Relaxed structures from a DFT study of an O vacancy near the interface of SiO2 on Si3N4

They can include metastable forms and reference structures, such as a clean host or a free molecule. Learned potentials proposed many of the starting structures, and made any amorphous part.

A periodic cell (H11N81O74Si97), relaxed in r2SCAN:
263
Lattice="11.3 0 0 0 11.3 0 0.0291 0.0511 25.4063" pbc="T T T"
O 6.285 10.145 0.132
Si 6.842 8.618 0.222
O 9.012 5.873 0.338
Si 3.194 9.714 0.289
N 1.77 6.481 0.364
N 10.68 7.879 0.442
O 10.462 10.59 0.36
Si 9.617 2.262 0.731
O 4.972 5.925 0.809
N 4.169 8.36 0.822
N 1.654 9.274 0.883
O 11.066 2.964 0.98
Si 1.133 2.026 1.074
Si 6.11 4.808 1.109
N 3.762 11.139 1.07
N 8.287 3.106 1.329
Si 3.463 3.833 1.338
Si 5.499 10.922 1.276
Si 9.992 6.607 1.407
N 6.262 1.046 1.636
O 2.545 2.536 1.678
N 5.075 3.519 1.744
N 6.621 7.968 1.823
N 9.257 0.88 1.881
Si 10.609 11.13 1.919
N 11.195 5.517 2.027
Si 1.519 6.141 1.987
Si 7.765 1.601 2.118
N 0.665 0.894 2.248
N 2.708 4.967 2.357
Si 5.024 8.422 2.377
N 7.102 5.293 2.456
Si 1.304 9.202 2.594
Si 5.512 2.166 2.746
Si 8.027 3.901 2.842
N 5.196 10.064 2.794
N 9.148 7.109 2.907
H 10.274 9.047 2.949
N 10.981 9.774 2.89
Si 3.746 11.026 2.883
Si 7.394 6.941 2.96
N 1.487 7.553 3.095
N 7.063 2.554 3.457
Si 10.979 4.626 3.485
H 3.643 6.896 3.515
N 2.381 10.195 3.535
N 4.301 1.269 3.643
N 4.421 7.505 3.718
N 0.884 3.439 3.779
N 9.489 3.854 3.776
Si 0.716 1.705 3.869
Si 2.392 4.254 3.88
H 9.73 1.854 4.16
N 10.484 1.293 4.525
Si 9.673 6.747 4.554
N 6.852 7.402 4.595
N 11.176 6.017 4.672
Si 1.366 6.936 4.75
N 2.441 5.683 4.76
N 1.979 1.159 4.939
N 3.461 3.537 5.013
Si 3.55 1.872 5.131
Si 1.922 10.733 5.137
N 8.468 5.574 5.161
Si 5.276 7.236 5.186
H 7.452 2.416 5.343
Si 9.045 4.03 5.502
N 0.364 10.439 5.742
Si 10.317 0.348 5.883
Si 7.813 6.876 5.945
N 9.279 7.832 5.864
Si 3.351 5.004 5.98
N 4.913 5.684 6.047
N 8.132 2.697 6.058
N 1.896 7.724 6.233
N 3.131 10.173 6.267
H 10.851 5.013 6.446
H 5.647 10.713 6.404
N 8.964 10.728 6.425
N 5.124 8.305 6.593
N 4.242 1.55 6.703
N 10.181 4.297 6.707
Si 3.405 8.548 6.82
Si 9.326 9.109 6.956
Si 4.379 11.144 6.98
N 10.784 0.863 7.425
N 2.328 5.186 7.396
N 7.052 6.593 7.431
Si 0.412 10.662 7.447
Si 5.853 5.291 7.458
Si 7.551 2.485 7.668
N 6.136 3.561 7.693
Si 1.873 6.812 7.762
Si 6.396 8.175 7.916
N 7.788 9.191 7.909
N 6.894 0.868 8.022
N 10.791 9.314 8.008
Si 8.12 10.934 7.976
Si 4.733 2.573 8.105
N 1.684 0.22 8.231
N 0.624 3.165 8.284
Si 10.287 3.785 8.297
N 3.214 7.708 8.345
Si 0.579 1.508 8.521
Si 1.991 4.069 8.64
N 8.983 2.706 8.686
N 4.322 10.841 8.715
N 3.308 3.094 8.902
N 4.963 5.569 8.871
N 0.618 6.968 8.955
Si 5.747 0.392 9.309
Si 0.272 8.613 9.335
Si 4.342 7.035 9.464
N 5.666 8.178 9.518
Si 2.697 10.926 9.459
N 8.932 11.302 9.491
N 10.233 4.886 9.605
H 5.314 5.001 9.633
N 5.179 1.9 9.728
Si 9.529 1.58 9.92
N 1.749 9.526 9.905
H 9.368 4.89 10.125
N 11.24 1.391 10.157
N 1.696 4.834 10.162
Si 0.25 5.764 10.209
Si 3.651 2.302 10.428
N 6.528 10.733 10.458
N 2.615 0.922 10.701
N 10.907 8.695 10.916
Si 5.915 9.172 10.903
N 3.86 6.462 11.026
H 8.774 7.088 11.044
Si 8.11 11.319 10.986
Si 2.9 5.017 11.341
N 8.693 1.693 11.412
Si 0.976 0.949 11.472
Si 1.181 9.209 11.49
N 3.624 3.479 11.716
N 11.137 6.267 11.841
Si 9.945 7.566 11.791
N 4.478 9.089 11.92
O 7.072 8.785 12.012
Si 3.757 7.569 12.323
N 0.929 10.674 12.288
N 2.036 7.998 12.439
N 8.586 10.889 12.609
O 2.193 5.41 12.763
Si 1.113 6.604 12.941
O 5.633 4.581 12.984
Si 8.804 1.283 13.104
N 5.94 10.996 13.144
Si 7.321 9.94 13.17
Si 4.403 3.527 13.289
Si 4.527 10.096 13.345
N 9.545 8.177 13.352
O 3.226 11.007 13.516
H 10.141 8.96 13.603
Si 0.379 1.829 13.662
O 4.919 2.071 13.706
N 4.627 6.916 13.748
Si 1.679 10.674 13.814
O 7.49 1.805 13.905
Si 6.011 5.855 13.925
O 7.432 6.694 13.887
Si 6.083 1.07 14.133
O 1.048 3.185 14.232
N 10.043 1.715 14.261
O 0.72 6.846 14.504
Si 8.341 7.907 14.55
O 1.08 0.643 14.551
O 3.493 3.923 14.608
O 1.387 9.388 14.709
N 7.413 9.355 14.771
N 4.692 9.382 14.921
Si 4.41 7.75 15.245
O 6.237 5.078 15.341
Si 2.173 3.386 15.4
Si 1.423 7.963 15.468
O 6.031 0.39 15.617
Si 6.076 10.036 15.724
O 2.926 7.48 15.801
O 9.052 7.765 15.99
Si 10.055 1.936 16.065
O 2.438 1.969 16.183
O 5.533 7.283 16.339
O 10.339 3.48 16.426
O 1.497 4.446 16.458
Si 6.302 5.897 16.729
O 8.676 1.542 16.828
O 11.274 1.175 16.861
O 10.502 5.908 16.888
O 0.733 8.237 16.891
Si 11.311 4.55 17.148
Si 1.555 0.988 17.191
Si 9.241 6.814 17.277
O 5.954 9.767 17.321
O 7.78 6.086 17.376
O 1.778 10.654 17.354
O 5.424 5.052 17.739
Si 1.136 9.314 18.049
Si 7.97 1.694 18.292
O 4.614 2.741 18.358
O 6.836 0.589 18.474
O 7.234 3.144 18.465
O 2.124 1.569 18.614
Si 5.741 10.737 18.61
O 4.292 0.146 18.742
Si 5.77 3.82 18.709
O 9.602 7.514 18.701
O 11.021 9.73 18.732
O 0.139 4.435 18.757
Si 3.685 1.617 19.066
O 2.097 8.502 19.114
O 9.035 1.396 19.482
Si 9.928 8.856 19.558
O 8.496 9.564 19.768
O 5.957 9.889 19.98
O 3.784 6.531 20.12
O 5.721 4.559 20.151
Si 0.566 4.813 20.275
Si 2.409 7.41 20.306
O 1.159 6.343 20.385
O 3.765 2.061 20.619
O 1.743 3.777 20.645
Si 7.318 9.855 20.855
Si 4.791 5.585 21.01
Si 8.965 0.982 21.059
O 10.565 8.744 21.058
O 10.576 4.558 21.26
O 7.657 0.056 21.421
O 10.237 0.069 21.493
Si 3.027 3.23 21.452
O 2.675 8.264 21.677
O 8.949 2.408 21.831
O 3.904 4.532 21.878
O 5.732 6.521 21.928
O 7.212 8.718 22.012
Si 10.813 9.985 22.109
O 1.103 10.239 22.344
Si 9.97 3.538 22.397
O 2.573 2.484 22.789
Si 6.748 7.387 22.85
Si 2.117 9.118 22.93
O 11.206 2.688 22.987
O 8.031 6.472 23.263
O 10.104 9.543 23.493
O 9.217 4.274 23.636
Si 1.328 2.948 23.675
O 1.388 4.627 23.769
O 1.18 8.117 23.8
O 3.635 6.533 24.011
O 3.179 9.725 24.028
Si 8.29 5.348 24.42
N 6.063 7.776 24.379
Si 2.493 5.499 24.594
H 9.526 1.821 24.768
O 1.442 1.893 24.908
O 6.89 4.766 25.041
Si 4.667 7.156 25.138
Si 9.929 9.285 25.08
O 3.318 4.238 25.196
O 8.41 8.868 25.3
Si 1.035 7.993 25.401

A periodic cell (H11N81O74Si97, charge -1, net moment 1 μB), relaxed in r2SCAN:
263
Lattice="11.3 0 0 0 11.3 0 0.0291 0.0511 25.4063" pbc="T T T"
Si 1.009 7.917 0.003
O 6.29 10.113 0.121
Si 6.85 8.588 0.219
O 9.018 5.86 0.336
Si 3.202 9.678 0.295
N 1.767 6.455 0.367
N 10.683 7.855 0.44
O 10.477 10.562 0.358
Si 9.629 2.234 0.733
O 4.986 5.891 0.797
N 4.178 8.323 0.812
N 1.665 9.237 0.897
O 11.08 2.938 0.962
Si 1.148 2.002 1.07
Si 6.124 4.776 1.113
N 3.773 11.101 1.067
N 8.304 3.082 1.333
Si 5.511 10.89 1.274
Si 3.47 3.82 1.356
Si 9.998 6.585 1.417
N 6.278 1.016 1.621
O 2.554 2.518 1.673
N 5.085 3.489 1.736
N 6.634 7.93 1.808
N 9.269 0.85 1.871
Si 10.627 11.103 1.923
N 11.197 5.492 2.031
Si 1.522 6.117 1.997
Si 7.777 1.574 2.116
N 0.678 0.869 2.237
N 2.717 4.961 2.366
Si 5.035 8.378 2.371
N 7.115 5.268 2.456
Si 1.321 9.155 2.616
Si 5.518 2.13 2.74
N 5.212 10.018 2.78
Si 8.037 3.873 2.851
N 9.16 7.098 2.907
N 10.997 9.742 2.889
Si 3.761 10.977 2.882
Si 7.406 6.92 2.97
H 10.281 9.026 2.968
N 1.513 7.506 3.117
N 7.071 2.521 3.45
Si 10.992 4.609 3.504
H 3.678 6.82 3.501
N 2.394 10.158 3.543
N 4.325 1.201 3.616
N 4.43 7.464 3.702
N 0.9 3.426 3.776
N 9.494 3.842 3.789
Si 0.729 1.695 3.862
Si 2.423 4.246 3.898
H 9.758 1.895 4.178
N 10.49 1.283 4.505
Si 9.694 6.744 4.562
N 6.857 7.413 4.585
N 11.191 5.998 4.676
Si 1.419 6.867 4.787
N 1.991 1.139 4.91
N 3.557 3.484 4.883
N 2.48 5.606 4.86
Si 3.57 1.837 5.083
N 8.469 5.585 5.148
Si 1.925 10.72 5.142
Si 5.276 7.212 5.184
H 7.483 2.381 5.354
Si 9.036 4.039 5.516
N 0.362 10.452 5.745
Si 10.315 0.362 5.882
Si 7.817 6.889 5.939
N 9.292 7.84 5.86
N 4.953 5.68 6.02
N 8.158 2.682 6.063
Si 3.447 4.826 6.088
N 1.891 7.731 6.235
N 3.126 10.175 6.28
H 5.634 10.703 6.423
N 8.964 10.74 6.423
H 10.814 5.058 6.487
N 5.119 8.301 6.583
N 4.23 1.551 6.663
N 10.139 4.344 6.74
Si 3.403 8.545 6.82
Si 9.327 9.122 6.955
Si 4.37 11.164 6.987
N 10.78 0.883 7.422
N 2.277 5.205 7.436
Si 5.866 5.295 7.44
N 7.065 6.617 7.429
Si 0.412 10.685 7.448
Si 7.546 2.498 7.678
N 6.195 3.596 7.698
Si 1.861 6.819 7.768
Si 6.393 8.187 7.903
N 7.788 9.206 7.906
N 6.899 0.881 8.009
Si 4.613 2.772 7.957
N 10.788 9.34 8.012
Si 8.112 10.949 7.975
N 1.675 0.248 8.239
N 0.568 3.194 8.312
Si 10.248 3.817 8.325
N 3.204 7.723 8.351
Si 0.566 1.536 8.524
N 8.977 2.714 8.707
Si 1.933 4.1 8.67
N 4.313 10.883 8.722
N 3.205 3.079 8.931
N 4.984 5.588 8.868
N 0.606 7 8.975
Si 5.724 0.487 9.286
Si 0.267 8.641 9.339
Si 4.341 7.045 9.454
N 5.656 8.206 9.509
Si 2.699 10.956 9.462
N 8.924 11.313 9.5
N 10.192 4.933 9.622
H 5.343 5.02 9.627
N 5.165 1.998 9.675
Si 9.528 1.59 9.926
N 1.744 9.554 9.912
H 9.328 4.937 10.143
N 11.238 1.396 10.168
N 1.645 4.852 10.204
Si 0.22 5.8 10.221
Si 3.652 2.32 10.409
N 6.489 10.799 10.455
N 2.625 0.924 10.726
N 10.9 8.73 10.924
Si 5.892 9.224 10.875
Si 8.08 0.05 10.979
N 3.844 6.476 11.021
H 8.762 7.131 11.049
Si 2.876 5.031 11.347
N 8.687 1.718 11.418
Si 0.985 0.961 11.47
Si 1.176 9.234 11.492
N 3.603 3.496 11.724
Si 9.935 7.605 11.792
N 11.114 6.301 11.859
N 4.464 9.113 11.917
O 7.051 8.825 11.989
Si 3.747 7.588 12.31
N 0.92 10.691 12.303
N 2.028 8.023 12.45
N 8.567 10.912 12.605
O 2.185 5.44 12.78
Si 1.101 6.63 12.943
O 5.63 4.596 12.982
Si 8.794 1.298 13.1
Si 7.304 9.962 13.158
N 5.924 11.016 13.156
Si 4.391 3.546 13.279
Si 4.513 10.114 13.342
N 9.534 8.217 13.354
O 3.218 11.028 13.539
H 10.105 9.024 13.586
Si 0.375 1.841 13.655
O 4.914 2.097 13.722
N 4.625 6.934 13.743
Si 1.67 10.691 13.822
O 7.485 1.818 13.918
Si 6.007 5.874 13.912
O 7.429 6.717 13.877
Si 6.074 1.091 14.139
O 1.036 3.198 14.24
N 10.037 1.723 14.262
O 0.704 6.867 14.511
Si 8.331 7.932 14.543
O 1.072 0.661 14.563
O 3.488 3.943 14.61
O 1.379 9.41 14.729
N 7.401 9.375 14.765
N 4.681 9.395 14.923
Si 4.403 7.762 15.239
O 6.244 5.099 15.33
Si 2.168 3.401 15.396
Si 1.417 7.978 15.468
O 6.019 0.408 15.626
Si 6.066 10.053 15.715
O 2.92 7.491 15.799
O 9.035 7.779 15.99
Si 10.053 1.938 16.058
O 2.437 1.986 16.186
O 5.516 7.291 16.345
O 10.328 3.483 16.431
O 1.488 4.456 16.461
Si 6.295 5.908 16.722
O 8.679 1.535 16.83
O 11.271 1.184 16.868
O 10.487 5.912 16.88
O 0.732 8.24 16.898
Si 11.301 4.557 17.144
Si 1.554 0.996 17.184
Si 9.23 6.823 17.27
O 5.959 9.773 17.315
O 7.769 6.099 17.382
O 1.777 10.661 17.356
O 5.425 5.044 17.724
Si 1.138 9.319 18.051
Si 7.975 1.69 18.293
O 4.623 2.732 18.346
O 6.837 0.59 18.485
O 7.241 3.142 18.462
O 2.129 1.569 18.61
Si 5.745 10.734 18.608
O 4.295 0.141 18.742
Si 5.775 3.816 18.695
O 9.603 7.516 18.695
O 11.023 9.735 18.737
O 0.129 4.443 18.755
Si 3.69 1.613 19.057
O 2.098 8.506 19.119
O 9.039 1.389 19.484
Si 9.93 8.854 19.557
O 8.499 9.563 19.765
O 5.961 9.883 19.977
O 5.722 4.555 20.137
O 3.785 6.528 20.111
Si 0.567 4.808 20.272
Si 2.41 7.407 20.305
O 1.161 6.338 20.383
O 3.773 2.061 20.608
O 1.748 3.772 20.63
Si 7.322 9.845 20.856
Si 4.793 5.58 21
Si 8.971 0.97 21.062
O 10.566 8.732 21.055
O 10.583 4.546 21.261
O 7.661 0.046 21.423
Si 3.029 3.225 21.443
O 10.241 0.054 21.492
O 2.678 8.25 21.68
O 8.958 2.396 21.832
O 3.906 4.527 21.865
O 5.739 6.513 21.913
O 7.22 8.701 22.005
Si 10.817 9.97 22.112
O 1.107 10.221 22.343
Si 9.983 3.523 22.401
O 2.579 2.472 22.775
Si 6.757 7.367 22.847
Si 2.118 9.098 22.938
O 11.221 2.669 22.979
O 8.036 6.445 23.253
O 10.109 9.526 23.492
O 9.233 4.26 23.637
Si 1.34 2.929 23.677
O 1.397 4.607 23.763
O 1.18 8.099 23.804
O 3.638 6.504 24.009
O 3.181 9.704 24.031
Si 8.299 5.329 24.424
N 6.07 7.748 24.37
Si 2.495 5.477 24.605
H 9.529 1.801 24.766
O 1.46 1.869 24.9
O 6.903 4.737 25.038
Si 4.676 7.123 25.134
Si 9.937 9.261 25.083
O 3.314 4.216 25.208
O 8.414 8.845 25.28

A periodic cell (H11N81O74Si97), relaxed in r2SCAN:
263
Lattice="11.3 0 0 0 11.3 0 0.0291 0.0511 25.4063" pbc="T T T"
O 6.296 10.149 0.13
Si 6.868 8.629 0.229
N 1.787 6.471 0.336
Si 3.209 9.721 0.291
O 10.5 10.594 0.32
O 9.006 5.888 0.351
N 10.706 7.87 0.417
Si 9.621 2.252 0.681
O 4.994 5.927 0.78
N 4.185 8.362 0.805
O 11.076 2.945 0.923
N 1.668 9.265 0.863
Si 1.148 2.018 1.048
Si 6.123 4.803 1.074
N 3.766 11.143 1.073
N 8.295 3.1 1.288
Si 3.474 3.832 1.32
Si 5.501 10.917 1.273
Si 10.004 6.615 1.399
N 6.259 1.044 1.614
O 2.551 2.541 1.668
N 5.084 3.517 1.719
N 9.255 0.869 1.826
N 6.629 7.972 1.818
Si 10.614 11.129 1.882
N 11.2 5.508 1.996
Si 1.523 6.133 1.958
Si 7.768 1.598 2.076
N 0.669 0.888 2.215
N 2.715 4.966 2.333
N 7.107 5.288 2.424
Si 5.028 8.417 2.364
Si 1.299 9.191 2.566
Si 5.511 2.162 2.723
Si 8.031 3.897 2.8
N 5.197 10.058 2.791
Si 7.391 6.931 2.946
N 9.147 7.109 2.893
H 10.265 9.052 2.937
N 10.977 9.771 2.851
Si 3.746 11.02 2.876
N 1.472 7.543 3.07
N 7.069 2.551 3.414
Si 10.975 4.617 3.451
H 3.622 6.886 3.46
N 2.375 10.183 3.508
N 4.297 1.267 3.627
N 0.874 3.428 3.739
N 9.486 3.847 3.737
N 4.402 7.485 3.68
Si 0.702 1.698 3.83
Si 2.381 4.244 3.848
H 9.715 1.857 4.095
N 10.46 1.285 4.46
Si 9.654 6.723 4.535
N 11.157 5.997 4.64
N 6.822 7.38 4.579
N 2.413 5.67 4.733
Si 1.338 6.92 4.721
N 1.952 1.141 4.904
N 3.43 3.523 4.992
Si 3.519 1.859 5.105
N 8.439 5.554 5.12
Si 1.883 10.715 5.098
H 7.412 2.45 5.219
Si 5.237 7.208 5.155
Si 9.028 4.016 5.459
N 0.32 10.416 5.685
Si 10.277 0.319 5.8
N 9.262 7.784 5.849
Si 7.782 6.846 5.924
N 8.066 2.702 5.971
Si 3.302 4.986 5.963
N 4.862 5.664 6.021
N 1.843 7.699 6.212
N 3.061 10.142 6.243
N 8.915 10.687 6.291
H 10.853 4.986 6.38
H 5.545 10.671 6.426
N 5.058 8.274 6.555
N 4.17 1.53 6.685
N 10.173 4.288 6.66
Si 3.346 8.52 6.798
Si 9.291 9.085 6.903
Si 4.273 11.127 6.974
N 10.731 0.855 7.339
N 2.266 5.164 7.374
Si 5.789 5.268 7.433
N 7 6.554 7.401
Si 0.356 10.644 7.392
Si 7.465 2.484 7.562
N 6.058 3.539 7.651
Si 1.814 6.791 7.744
N 7.696 9.162 7.765
Si 7.986 10.899 7.772
N 6.795 0.865 7.928
Si 6.324 8.137 7.857
N 10.756 9.29 7.965
Si 4.667 2.547 8.088
N 1.621 0.21 8.179
N 0.573 3.151 8.297
Si 10.243 3.792 8.257
N 3.156 7.685 8.326
Si 0.516 1.49 8.456
N 8.915 2.716 8.534
Si 1.948 4.059 8.636
N 4.209 10.84 8.705
N 4.896 5.538 8.85
N 3.255 3.078 8.882
N 0.575 6.953 8.952
Si 5.657 0.368 9.243
N 8.875 11.185 9.219
Si 0.234 8.608 9.316
Si 4.288 7.01 9.444
N 5.607 8.144 9.467
Si 2.591 10.964 9.46
Si 9.389 1.484 9.643
N 10.211 4.858 9.599
H 5.263 4.976 9.61
N 5.094 1.859 9.712
N 1.692 9.543 9.889
N 11.077 1.291 10.04
H 9.343 4.88 10.114
N 1.7 4.828 10.169
Si 0.238 5.738 10.214
N 6.459 10.646 10.309
Si 3.561 2.29 10.42
N 2.412 0.989 10.698
Si 8.04 11.18 10.702
Si 5.854 9.136 10.846
N 10.894 8.692 10.907
N 8.421 1.583 11.04
N 3.858 6.489 11.038
H 8.786 7.055 11.053
Si 0.64 0.867 11.447
Si 2.919 5.017 11.354
Si 1.168 9.211 11.486
N 3.673 3.475 11.701
N 11.153 6.249 11.85
Si 9.966 7.543 11.78
O 7.023 8.731 11.937
N 4.453 9.179 11.915
N 8.691 10.738 12.249
Si 3.759 7.635 12.319
N 0.955 10.669 12.32
N 2.029 7.994 12.394
Si 9.065 1.143 12.545
N 10.747 1.547 12.733
O 2.214 5.394 12.783
O 5.616 4.739 12.914
Si 1.144 6.604 12.942
Si 7.418 9.929 13.01
N 6.083 11.068 13.046
Si 4.535 3.534 13.235
N 9.619 8.165 13.338
Si 4.605 10.248 13.319
H 10.184 8.987 13.528
O 3.285 11.171 13.525
O 5.434 2.258 13.607
N 4.661 7.042 13.748
O 8.06 1.601 13.768
Si 1.742 10.738 13.83
Si 6.02 5.955 13.907
O 7.47 6.751 13.912
Si 6.498 1.135 13.996
Si 11.303 1.78 14.341
O 1.046 3.039 14.336
O 0.852 6.875 14.527
Si 8.416 7.956 14.536
O 3.557 3.727 14.554
O 0.946 0.497 14.716
O 1.652 9.383 14.666
N 7.553 9.443 14.654
N 4.83 9.53 14.897
Si 4.531 7.894 15.249
O 6.208 5.133 15.307
Si 2.24 3.297 15.421
O 6.349 0.514 15.502
Si 1.576 7.996 15.472
Si 6.264 10.169 15.64
O 3.081 7.562 15.872
O 9.126 7.839 15.982
O 2.491 1.901 16.256
O 5.687 7.386 16.302
Si 10.301 1.954 16.47
O 1.622 4.428 16.456
Si 6.393 5.957 16.688
O 10.636 5.958 16.823
O 10.46 3.497 16.893
O 0.843 8.291 16.869
O 8.819 1.54 16.97
Si 9.353 6.84 17.228
O 6.144 9.906 17.242
O 0.129 1.146 17.326
Si 0.2 4.666 17.25
O 7.905 6.078 17.275
Si 1.729 0.962 17.389
O 1.97 10.634 17.478
O 5.555 5.138 17.757
Si 1.248 9.298 18.087
Si 8.075 1.762 18.396
O 4.765 2.797 18.377
O 7.364 3.225 18.51
O 6.937 0.668 18.574
Si 5.886 10.772 18.594
Si 5.899 3.901 18.724
O 9.683 7.522 18.673
O 11.123 9.723 18.739
O 4.445 0.184 18.759
O 2.329 1.605 18.751
O 0.422 4.758 18.836
Si 3.895 1.662 19.137
O 2.158 8.441 19.151
Si 10.015 8.855 19.548
O 9.134 1.466 19.582
O 8.597 9.585 19.769
O 6.073 9.859 19.926
O 5.823 4.609 20.176
O 3.869 6.541 20.158
Si 0.721 4.889 20.411
Si 2.522 7.44 20.398
O 3.988 2.121 20.683
O 1.874 3.796 20.704
O 1.292 6.398 20.683
Si 7.407 9.859 20.847
Si 4.883 5.608 21.046
Si 9.022 0.998 21.135
O 10.64 8.739 21.053
O 10.672 4.546 21.288
O 7.708 0.06 21.434
O 10.284 0.069 21.545
Si 3.167 3.247 21.502
O 2.843 8.37 21.699
O 8.991 2.415 21.923
O 4.026 4.553 21.94
O 5.81 6.561 21.944
O 7.296 8.737 22.016
Si 10.865 9.972 22.117
Si 10.047 3.543 22.431
O 1.148 10.255 22.352
O 2.675 2.47 22.807
Si 6.822 7.417 22.862
Si 2.187 9.162 22.939
O 11.281 2.668 22.986
O 8.096 6.489 23.269
O 10.139 9.5 23.48
Si 1.406 2.934 23.664
O 9.305 4.301 23.665
O 1.445 4.618 23.729
O 1.251 8.127 23.775
O 3.669 6.545 23.992
O 3.224 9.78 24.041
Si 8.327 5.354 24.419
N 6.108 7.789 24.378
Si 2.531 5.503 24.568
H 9.519 1.814 24.718
O 1.502 1.878 24.894
O 6.913 4.765 25.007
Si 4.7 7.167 25.119
Si 9.958 9.28 25.069
O 3.346 4.238 25.177
O 8.437 8.892 25.32
Si 1.062 7.986 25.371
